Relaxed structures from a DFT study of O at the asymmetric 52.2° grain boundary (3 -4 0)/(2 -11 10) (Σ75) in fcc Rh

They can include metastable forms and reference structures, such as a clean host or a free molecule. Learned potentials proposed many of the starting structures, and made any amorphous part.

A form of the boundary (4 O and 232 Rh atoms), relaxed in r2SCAN:
236
Lattice="9.6897 0 -0.0035 2.2361 11.1804 0.0039 3.5872 2.029 30.2765" pbc="T T T"
Rh 3.535 0.262 0.178
Rh 4.292 3.986 0.2
Rh 5.032 7.713 0.181
Rh 0.935 0.786 0.58
Rh 1.678 4.505 0.554
Rh 2.425 8.238 0.573
Rh 9.501 8.757 0.946
Rh 8.018 1.307 0.954
Rh 8.755 5.031 0.95
Rh 5.401 1.821 1.324
Rh 6.156 5.556 1.336
Rh 6.894 9.279 1.336
Rh 2.8 2.352 1.717
Rh 3.536 6.073 1.706
Rh 4.285 9.802 1.698
Rh 9.878 2.876 2.09
Rh 10.613 6.594 2.084
Rh 11.364 10.324 2.079
Rh 7.262 3.375 2.469
Rh 8.014 7.128 2.485
Rh 8.754 10.856 2.466
Rh 3.91 0.192 2.833
Rh 4.655 3.912 2.843
Rh 5.4 7.637 2.828
Rh 1.312 0.708 3.229
Rh 2.048 4.446 3.229
Rh 2.779 8.163 3.214
Rh 8.381 1.23 3.598
Rh 9.116 4.948 3.611
Rh 9.86 8.707 3.601
Rh 5.76 1.738 4.017
Rh 6.525 5.466 3.974
Rh 7.268 9.22 4.011
Rh 4.652 9.733 4.328
Rh 3.168 2.287 4.398
Rh 3.908 5.999 4.371
Rh 10.24 2.775 4.729
Rh 10.967 6.521 4.734
Rh 11.753 10.281 4.753
Rh 7.606 3.284 5.142
Rh 9.142 10.772 5.146
Rh 8.406 7.077 5.157
Rh 5.811 7.543 5.447
Rh 5.028 3.834 5.513
Rh 6.519 11.272 5.505
Rh 2.355 4.373 5.848
Rh 3.191 8.1 5.815
Rh 1.694 0.638 5.972
Rh 10.308 8.633 6.191
Rh 8.755 1.143 6.253
Rh 9.464 4.84 6.277
Rh 6.916 5.372 6.583
Rh 6.049 1.621 6.688
Rh 7.807 9.301 6.931
Rh 5.096 9.486 6.896
Rh 4.401 6.022 7.047
Rh 3.487 2.369 7.087
Rh 10.489 2.759 7.332
Rh 12.123 10.168 7.429
O 2.534 5.388 7.561
Rh 9.077 6.89 7.721
Rh 7.819 3.261 7.817
Rh 11.767 7.317 8.005
Rh 6.465 7.408 8.046
Rh 6.276 11.292 8.104
Rh 7.661 0.651 8.503
Rh 10.074 9.211 8.711
O 4.236 3.36 8.765
Rh 10.726 4.782 8.831
Rh 5.785 4.762 8.896
Rh 1.72 1.184 8.954
Rh 4.26 9.832 9.24
Rh 5.597 1.984 9.324
Rh 4.434 7.213 9.404
Rh 8.433 5.127 9.743
Rh 7.977 10.415 9.666
Rh 9.158 2.457 9.882
Rh 8.243 7.824 9.912
Rh 11.71 10.946 10.119
Rh 3.027 3.083 10.369
Rh 12.012 8.348 10.363
Rh 2.702 5.726 10.49
Rh 5.75 11.533 10.673
Rh 6.067 8.867 10.819
Rh 6.826 3.572 11.05
Rh 6.4 6.263 10.966
Rh 7.243 0.915 11.104
Rh 9.793 9.433 11.335
Rh 10.502 4.122 11.443
Rh 10.134 6.763 11.396
Rh 10.945 1.456 11.604
Rh 3.858 9.984 11.843
Rh 4.56 4.641 11.996
Rh 4.173 7.324 11.983
Rh 4.963 2.012 12.1
Rh 7.578 10.527 12.317
Rh 8.298 5.201 12.513
Rh 7.941 7.854 12.478
Rh 8.698 2.535 12.625
Rh 11.295 11.071 12.813
Rh 11.657 8.417 12.976
Rh 2.703 3.091 13.095
Rh 12.018 5.745 13.061
Rh 5.331 11.62 13.322
Rh 5.703 8.971 13.481
Rh 6.061 6.303 13.582
Rh 6.436 3.641 13.656
Rh 6.822 0.993 13.793
Rh 9.423 9.51 13.979
Rh 9.795 6.842 14.076
Rh 10.167 4.179 14.157
Rh 10.55 1.529 14.292
Rh 13.151 10.06 14.49
Rh 3.836 7.399 14.608
Rh 4.205 4.721 14.671
Rh 4.58 2.074 14.802
Rh 7.193 10.615 14.975
Rh 7.563 7.952 15.11
Rh 7.95 5.258 15.167
Rh 8.32 2.595 15.302
Rh 10.933 11.135 15.475
Rh 11.308 8.489 15.606
Rh 11.677 5.81 15.669
Rh 2.362 3.149 15.787
Rh 4.963 11.68 15.984
Rh 5.346 9.031 16.12
Rh 5.718 6.367 16.2
Rh 6.09 3.699 16.298
Rh 8.691 12.216 16.484
Rh 9.077 9.568 16.621
Rh 9.452 6.907 16.695
Rh 9.81 4.239 16.796
Rh 10.182 1.59 16.955
Rh 3.495 7.464 17.216
Rh 12.81 10.118 17.182
Rh 3.856 4.793 17.301
Rh 4.218 2.138 17.464
Rh 6.815 10.675 17.652
Rh 7.572 5.356 17.799
Rh 7.215 8.008 17.764
Rh 7.935 2.682 17.96
Rh 10.55 11.198 18.177
Rh 11.34 5.886 18.294
Rh 10.953 8.568 18.281
Rh 11.655 3.226 18.434
Rh 4.568 11.754 18.672
Rh 5.011 9.088 18.834
Rh 5.72 3.776 18.942
Rh 5.379 6.446 18.881
Rh 8.687 9.638 19.227
Rh 8.27 12.295 19.173
Rh 9.113 6.947 19.31
Rh 9.446 4.343 19.458
Rh 9.763 1.677 19.604
Rh 12.811 7.483 19.787
Rh 3.501 4.861 19.914
Rh 12.486 10.126 19.907
Rh 3.803 2.264 20.158
Rh 7.27 5.385 20.365
Rh 6.355 10.753 20.395
Rh 7.08 8.082 20.534
Rh 7.536 2.794 20.611
Rh 11.079 5.996 20.873
Rh 11.253 3.377 21.036
Rh 9.916 11.226 20.953
Rh 13.793 12.025 21.323
Rh 4.787 8.428 21.446
Rh 9.728 8.447 21.381
O 11.277 9.849 21.512
Rh 5.439 3.998 21.565
Rh 7.852 12.558 21.774
Rh 9.237 1.918 22.173
Rh 9.048 5.802 22.231
Rh 3.746 5.893 22.272
Rh 7.694 9.948 22.46
Rh 6.436 6.319 22.556
O 12.979 7.822 22.716
Rh 3.39 3.041 22.848
Rh 5.024 10.451 22.945
Rh 11.112 7.187 23.229
Rh 12.026 10.84 23.19
Rh 7.706 3.908 23.346
Rh 10.417 3.724 23.381
Rh 9.464 11.588 23.588
Rh 8.597 7.838 23.694
Rh 6.049 8.369 24
Rh 6.758 12.066 24.023
Rh 5.205 4.576 24.086
Rh 13.819 12.571 24.305
Rh 13.158 8.837 24.429
Rh 12.322 5.109 24.462
Rh 8.994 1.938 24.772
Rh 9.702 5.666 24.829
Rh 10.485 9.376 24.764
Rh 6.371 2.437 25.131
Rh 7.107 6.133 25.12
Rh 7.907 9.926 25.134
Rh 3.76 2.929 25.524
Rh 4.546 6.688 25.543
Rh 5.273 10.434 25.548
Rh 10.861 3.476 25.949
Rh 11.605 7.21 25.906
Rh 12.345 10.922 25.879
Rh 8.245 3.989 26.266
Rh 8.988 7.744 26.303
Rh 9.753 11.471 26.26
Rh 5.653 4.503 26.675
Rh 6.397 8.261 26.666
Rh 7.132 11.979 26.679
Rh 13.465 8.763 27.048
Rh 14.201 12.502 27.047
Rh 12.734 5.046 27.063
Rh 10.113 5.573 27.449
Rh 10.858 9.297 27.434
Rh 11.603 13.018 27.444
Rh 6.759 2.353 27.811
Rh 7.499 6.081 27.792
Rh 8.251 9.835 27.808
Rh 4.149 2.885 28.198
Rh 4.9 6.615 28.193
Rh 5.635 10.333 28.187
Rh 11.228 3.408 28.579
Rh 11.977 7.136 28.571
Rh 12.713 10.857 28.56
Rh 8.619 3.93 28.941
Rh 9.357 7.653 28.941
Rh 10.112 11.388 28.953
Rh 6.012 4.452 29.331
Rh 6.758 8.178 29.327
Rh 7.495 11.902 29.323
Rh 13.088 4.971 29.703
Rh 13.835 8.705 29.723
Rh 14.578 12.423 29.697
Rh 10.481 5.496 30.095
Rh 11.221 9.223 30.077
Rh 11.978 12.948 30.099

The guest in the perfect crystal (1 O and 144 Rh atoms), relaxed in r2SCAN:
145
Lattice="13.9644 0 0 0.2586 13.962 0 6.465 -7.1031 10.1367" pbc="T T T"
Rh 13.962 -0.001 0.003
Rh 9.051 12.51 0.145
Rh 11.637 13.233 0.075
Rh 6.468 11.784 0.214
Rh 3.879 11.054 0.283
Rh 12.675 9.6 0.427
Rh 1.294 10.327 0.355
Rh 10.087 8.873 0.488
Rh 7.512 8.156 0.568
Rh 2.328 6.699 0.716
Rh 4.941 7.471 0.656
Rh 11.104 5.233 0.848
Rh 13.659 5.992 0.798
Rh 8.537 4.501 0.917
Rh 5.961 3.768 0.995
Rh 14.726 2.304 1.133
Rh 12.144 1.583 1.201
Rh 6.988 0.126 1.347
Rh 9.569 0.856 1.269
Rh 3.402 2.917 1.285
Rh 4.395 -0.601 1.411
Rh 2.066 12.628 1.487
Rh 10.863 11.184 1.624
Rh 13.447 11.907 1.551
Rh 8.275 10.461 1.692
Rh 3.107 9.007 1.838
Rh 5.696 9.747 1.769
Rh 14.477 8.275 1.907
Rh 9.309 6.818 2.042
Rh 11.881 7.555 1.976
Rh 6.725 6.088 2.116
Rh 4.142 5.368 2.199
Rh 12.928 3.901 2.324
Rh 15.512 4.636 2.266
Rh 10.34 3.172 2.395
Rh 7.764 2.438 2.471
Rh 2.573 0.94 2.649
Rh 5.208 1.683 2.579
Rh 11.381 -0.469 2.75
Rh 13.961 0.252 2.682
Rh 8.795 -1.194 2.82
Rh 6.209 -1.917 2.896
Rh 15.258 10.579 3.032
Rh 3.878 11.31 2.962
Rh 12.673 9.855 3.1
Rh 7.498 8.402 3.24
Rh 10.077 9.131 3.155
Rh 4.916 7.68 3.317
Rh 2.33 6.945 3.382
Rh 11.118 5.483 3.515
Rh 13.703 6.22 3.451
Rh 8.534 4.755 3.589
Rh 5.951 4.03 3.664
Rh 14.739 2.573 3.801
Rh 3.369 3.298 3.794
Rh 9.57 1.115 3.942
Rh 12.153 1.846 3.871
Rh 6.997 0.379 4.027
Rh 4.396 -0.35 4.098
Rh 13.188 -1.796 4.227
Rh 15.768 -1.082 4.171
Rh 10.603 -2.523 4.288
Rh 5.687 9.985 4.438
Rh 8.273 10.713 4.36
Rh 17.068 9.256 4.511
Rh 11.9 7.793 4.635
Rh 14.485 8.528 4.577
Rh 9.307 7.061 4.703
Rh 6.724 6.343 4.787
Rh 15.526 4.884 4.931
Rh 4.141 5.617 4.87
Rh 12.935 4.167 4.99
Rh 7.76 2.693 5.14
Rh 10.345 3.43 5.065
Rh 5.178 1.972 5.227
Rh 16.54 1.247 5.293
Rh 11.383 -0.201 5.418
Rh 13.962 0.521 5.352
Rh 8.799 -0.942 5.501
Rh 17.58 -2.398 5.637
Rh 6.2 -1.664 5.564
Rh 14.996 -3.13 5.71
Rh 12.416 -3.851 5.773
Rh 10.088 9.37 5.784
Rh 7.498 8.655 5.912
Rh 4.912 7.927 5.985
Rh 13.721 6.461 6.113
Rh 16.295 7.201 6.057
Rh 11.123 5.73 6.184
Rh 5.951 4.288 6.339
Rh 8.529 4.998 6.255
Rh 17.329 3.561 6.427
Rh 12.162 2.124 6.535
Rh 14.739 2.839 6.476
Rh 9.574 1.383 6.613
Rh 6.979 0.651 6.689
Rh 15.772 -0.808 6.829
Rh 18.346 -0.072 6.756
Rh 13.191 -1.536 6.899
Rh 8.012 -2.991 7.028
Rh 10.608 -2.26 6.958
Rh 5.428 -3.723 7.112
Rh 16.805 -4.452 7.185
Rh 14.486 8.775 7.25
Rh 11.931 8.015 7.289
Rh 9.296 7.275 7.358
Rh 18.105 5.873 7.538
Rh 6.72 6.593 7.46
Rh 15.519 5.146 7.604
Rh 10.346 3.69 7.743
Rh 12.932 4.42 7.671
Rh 7.76 2.962 7.815
Rh 5.175 2.239 7.891
Rh 13.977 0.793 8.021
Rh 16.552 1.512 7.956
Rh 11.406 0.103 8.067
Rh 6.16 -1.377 8.21
Rh 8.794 -0.665 8.161
Rh 9.867 -4.489 8.321
Rh 17.57 -2.133 8.303
Rh 12.426 -3.596 8.446
Rh 15.002 -2.863 8.38
Rh 7.227 -5.06 8.587
Rh 18.607 -5.779 8.662
Rh 16.292 7.456 8.733
Rh 13.712 6.724 8.798
Rh 8.53 5.265 8.937
Rh 11.118 6 8.869
Rh 19.912 4.546 9.016
Rh 17.328 3.822 9.093
Rh 12.163 2.384 9.222
Rh 14.745 3.101 9.152
Rh 9.571 1.641 9.295
Rh 18.358 0.196 9.432
Rh 6.987 0.912 9.366
Rh 15.788 -0.537 9.503
Rh 10.77 -1.799 9.627
Rh 13.247 -1.249 9.573
Rh 7.767 -2.645 9.708
Rh 19.331 -3.471 9.787
O 9.569 -3.278 9.768
Rh 14.214 -4.923 9.929
Rh 16.789 -4.196 9.859
Rh 11.646 -5.66 9.999
Rh 9.043 -6.392 10.069

The guest in the perfect crystal (1 O and 144 Rh atoms), relaxed in r2SCAN:
145
Lattice="13.9644 0 0 0.2586 13.962 0 6.465 -7.1031 10.1367" pbc="T T T"
Rh 14.197 13.933 0.005
Rh 9.05 12.505 0.146
Rh 11.625 13.228 0.075
Rh 6.47 11.771 0.216
Rh 3.88 11.044 0.286
Rh 12.669 9.596 0.425
Rh 1.289 10.316 0.355
Rh 10.084 8.869 0.493
Rh 4.921 7.422 0.639
Rh 7.502 8.143 0.561
Rh 2.335 6.71 0.718
Rh 11.115 5.238 0.847
Rh 13.693 5.977 0.788
Rh 8.535 4.504 0.918
Rh 5.975 3.778 0.989
Rh 12.127 1.581 1.202
Rh 14.635 2.298 1.237
Rh 3.466 3.084 1.161
Rh 6.987 0.123 1.344
Rh 9.567 0.858 1.273
Rh 4.409 -0.614 1.424
Rh 2.061 12.615 1.495
Rh 10.858 11.177 1.624
Rh 13.439 11.899 1.556
Rh 8.276 10.452 1.694
Rh 3.104 8.999 1.833
Rh 5.689 9.725 1.763
Rh 14.481 8.278 1.91
Rh 9.311 6.818 2.041
Rh 11.895 7.546 1.972
Rh 6.732 6.093 2.114
Rh 4.15 5.378 2.197
Rh 12.914 3.919 2.337
Rh 15.512 4.654 2.283
Rh 10.338 3.177 2.397
Rh 7.766 2.444 2.469
Rh 2.59 0.971 2.638
Rh 5.19 1.705 2.553
Rh 13.952 0.243 2.693
Rh 8.79 -1.196 2.819
Rh 11.37 -0.471 2.752
Rh 6.205 -1.926 2.888
Rh 15.258 10.58 3.03
Rh 3.879 11.308 2.967
Rh 12.672 9.852 3.103
Rh 7.497 8.399 3.24
Rh 10.086 9.128 3.172
Rh 4.915 7.671 3.313
Rh 16.295 6.952 3.389
Rh 11.119 5.487 3.521
Rh 13.704 6.222 3.459
Rh 8.536 4.76 3.592
Rh 5.954 4.03 3.668
Rh 14.736 2.578 3.828
Rh 3.366 3.303 3.757
Rh 9.569 1.12 3.946
Rh 12.148 1.85 3.876
Rh 6.985 0.392 4.015
Rh 4.398 -0.343 4.093
Rh 13.187 -1.795 4.227
Rh 15.769 -1.072 4.161
Rh 10.605 -2.52 4.29
Rh 5.687 9.99 4.432
Rh 8.276 10.713 4.359
Rh 17.065 9.256 4.507
Rh 11.898 7.797 4.643
Rh 14.482 8.526 4.582
Rh 9.307 7.07 4.71
Rh 6.723 6.339 4.783
Rh 15.519 4.889 4.939
Rh 4.139 5.62 4.866
Rh 12.928 4.162 5.006
Rh 7.76 2.703 5.142
Rh 10.344 3.433 5.067
Rh 5.174 1.969 5.217
Rh 16.55 1.246 5.29
Rh 11.381 -0.208 5.422
Rh 13.963 0.517 5.359
Rh 8.798 -0.931 5.488
Rh 17.582 -2.395 5.634
Rh 6.205 -1.66 5.556
Rh 14.998 -3.122 5.703
Rh 12.419 -3.853 5.773
Rh 10.09 9.381 5.821
Rh 7.496 8.656 5.892
Rh 4.907 7.929 5.981
Rh 13.706 6.472 6.128
Rh 16.29 7.199 6.057
Rh 11.122 5.737 6.19
Rh 5.947 4.288 6.336
Rh 8.531 5.007 6.259
Rh 17.329 3.56 6.409
Rh 12.154 2.107 6.546
Rh 14.74 2.831 6.477
Rh 9.568 1.379 6.618
Rh 6.982 0.651 6.682
Rh 15.777 -0.807 6.829
Rh 4.397 -0.077 6.761
Rh 13.197 -1.532 6.897
Rh 8.013 -2.974 7.011
Rh 10.616 -2.246 6.956
Rh 5.412 -3.708 7.096
Rh 16.801 -4.447 7.18
Rh 11.912 8.04 7.312
Rh 14.488 8.782 7.252
Rh 9.314 7.305 7.366
Rh 18.093 5.866 7.535
Rh 6.712 6.581 7.452
Rh 15.515 5.141 7.607
Rh 10.345 3.681 7.739
Rh 12.931 4.413 7.677
Rh 7.757 2.961 7.815
Rh 5.172 2.234 7.886
Rh 13.968 0.782 8.025
Rh 16.55 1.507 7.955
Rh 11.386 0.06 8.093
Rh 6.194 -1.389 8.225
Rh 8.801 -0.656 8.154
Rh 17.58 -2.126 8.304
Rh 9.932 -4.301 8.412
Rh 12.44 -3.584 8.447
Rh 15 -2.861 8.376
Rh 7.136 -5.087 8.488
Rh 18.592 -5.781 8.66
Rh 16.291 7.455 8.731
Rh 13.711 6.72 8.802
Rh 8.526 5.249 8.931
Rh 11.133 5.982 8.861
Rh 19.905 4.536 9.01
Rh 17.324 3.816 9.088
Rh 12.157 2.363 9.224
Rh 14.742 3.09 9.156
Rh 9.572 1.643 9.294
Rh 18.356 0.188 9.433
Rh 6.982 0.915 9.363
Rh 15.776 -0.546 9.503
Rh 10.629 -1.974 9.644
Rh 13.201 -1.269 9.574
Rh 7.979 -2.586 9.706
Rh 19.362 -3.447 9.786
Rh 14.233 -4.92 9.93
O 8.534 -4.554 9.892
Rh 16.799 -4.186 9.856
Rh 11.671 -5.659 10
Rh 9.089 -6.521 10.081

The guest in the perfect crystal (1 O and 143 Rh atoms), relaxed in r2SCAN:
144
Lattice="13.9644 0 0 0.2586 13.962 0 6.465 -7.1031 10.1367" pbc="T T T"
Rh 9.052 12.503 0.142
Rh 11.666 13.239 0.071
Rh 6.479 11.776 0.212
Rh 3.883 11.048 0.283
Rh 12.671 9.599 0.425
Rh 1.281 10.333 0.353
Rh 10.087 8.866 0.494
Rh 4.912 7.406 0.635
Rh 7.498 8.132 0.563
Rh 2.323 6.678 0.709
Rh 11.111 5.226 0.849
Rh 13.701 5.949 0.775
Rh 8.521 4.497 0.917
Rh 5.944 3.762 0.987
Rh 3.365 3.048 1.059
Rh 12.127 1.576 1.201
Rh 14.694 2.32 1.186
Rh 6.98 0.129 1.339
Rh 9.568 0.851 1.268
Rh 4.4 -0.607 1.413
Rh 13.454 11.928 1.536
Rh 2.062 12.609 1.494
Rh 10.865 11.178 1.618
Rh 8.275 10.445 1.692
Rh 3.101 8.993 1.829
Rh 5.69 9.719 1.759
Rh 14.478 8.265 1.903
Rh 9.307 6.81 2.042
Rh 11.893 7.537 1.972
Rh 6.72 6.08 2.126
Rh 4.128 5.35 2.186
Rh 12.925 3.903 2.33
Rh 15.511 4.621 2.256
Rh 10.336 3.17 2.399
Rh 5.164 1.708 2.535
Rh 7.751 2.437 2.464
Rh 2.577 0.964 2.624
Rh 11.385 -0.474 2.732
Rh 13.952 0.237 2.694
Rh 8.792 -1.201 2.815
Rh 6.207 -1.928 2.886
Rh 15.253 10.578 3.029
Rh 3.882 11.304 2.963
Rh 12.671 9.852 3.101
Rh 7.495 8.396 3.243
Rh 10.082 9.122 3.169
Rh 4.91 7.663 3.308
Rh 16.294 6.949 3.388
Rh 11.118 5.484 3.524
Rh 13.706 6.212 3.452
Rh 8.539 4.745 3.584
Rh 3.357 3.293 3.734
Rh 5.944 4.02 3.662
Rh 14.737 2.572 3.81
Rh 9.568 1.113 3.941
Rh 12.154 1.842 3.873
Rh 6.981 0.384 4.012
Rh 4.394 -0.348 4.088
Rh 13.187 -1.8 4.225
Rh 15.77 -1.079 4.16
Rh 10.603 -2.527 4.295
Rh 5.679 9.987 4.429
Rh 8.276 10.708 4.365
Rh 17.063 9.247 4.506
Rh 11.896 7.804 4.642
Rh 14.479 8.521 4.58
Rh 9.305 7.067 4.715
Rh 6.722 6.337 4.782
Rh 15.516 4.885 4.932
Rh 4.137 5.61 4.861
Rh 12.927 4.157 5.002
Rh 7.754 2.696 5.142
Rh 10.341 3.425 5.069
Rh 5.169 1.969 5.21
Rh 16.546 1.241 5.285
Rh 11.377 -0.214 5.422
Rh 13.96 0.516 5.359
Rh 8.795 -0.935 5.483
Rh 17.583 -2.399 5.639
Rh 6.205 -1.667 5.562
Rh 15.002 -3.131 5.711
Rh 12.411 -3.854 5.778
Rh 10.081 9.378 5.849
Rh 7.496 8.656 5.907
Rh 4.911 7.929 5.987
Rh 13.703 6.468 6.129
Rh 16.289 7.194 6.06
Rh 11.118 5.739 6.193
Rh 5.948 4.284 6.339
Rh 8.529 5.005 6.261
Rh 17.326 3.557 6.41
Rh 14.739 2.829 6.478
Rh 9.564 1.366 6.618
Rh 12.141 2.107 6.555
Rh 6.982 0.642 6.688
Rh 15.773 -0.814 6.834
Rh 18.362 -0.071 6.765
Rh 13.184 -1.545 6.901
Rh 8.011 -3.001 7.042
Rh 10.595 -2.269 6.97
Rh 5.424 -3.72 7.106
Rh 16.8 -4.449 7.182
Rh 11.889 8.049 7.324
Rh 14.475 8.78 7.256
Rh 9.303 7.304 7.382
Rh 18.111 5.871 7.549
Rh 6.713 6.575 7.451
Rh 15.516 5.14 7.607
Rh 10.346 3.679 7.743
Rh 12.93 4.413 7.676
Rh 7.755 2.958 7.817
Rh 19.136 2.231 7.887
Rh 13.96 0.771 8.015
Rh 16.547 1.502 7.958
Rh 11.375 0.043 8.1
Rh 6.202 -1.414 8.24
Rh 8.786 -0.686 8.164
Rh 17.578 -2.137 8.308
Rh 14.988 -2.866 8.382
Rh 7.194 -5.053 8.528
Rh 9.832 -4.315 8.518
Rh 12.408 -3.601 8.454
Rh 18.59 -5.785 8.661
Rh 16.292 7.452 8.734
Rh 13.705 6.73 8.8
Rh 8.527 5.246 8.932
Rh 11.123 5.995 8.869
Rh 19.92 4.569 9.025
Rh 17.33 3.818 9.087
Rh 12.156 2.356 9.227
Rh 14.741 3.084 9.154
Rh 9.566 1.631 9.295
Rh 18.357 0.177 9.437
Rh 6.979 0.904 9.365
Rh 15.77 -0.554 9.505
Rh 10.598 -2.009 9.647
Rh 13.182 -1.281 9.577
Rh 8.02 -2.725 9.716
Rh 19.364 -3.468 9.789
Rh 14.231 -4.922 9.929
Rh 16.797 -4.193 9.859
Rh 11.628 -5.654 10
Rh 9.089 -6.442 10.076
O 7.123 -6.295 10.058
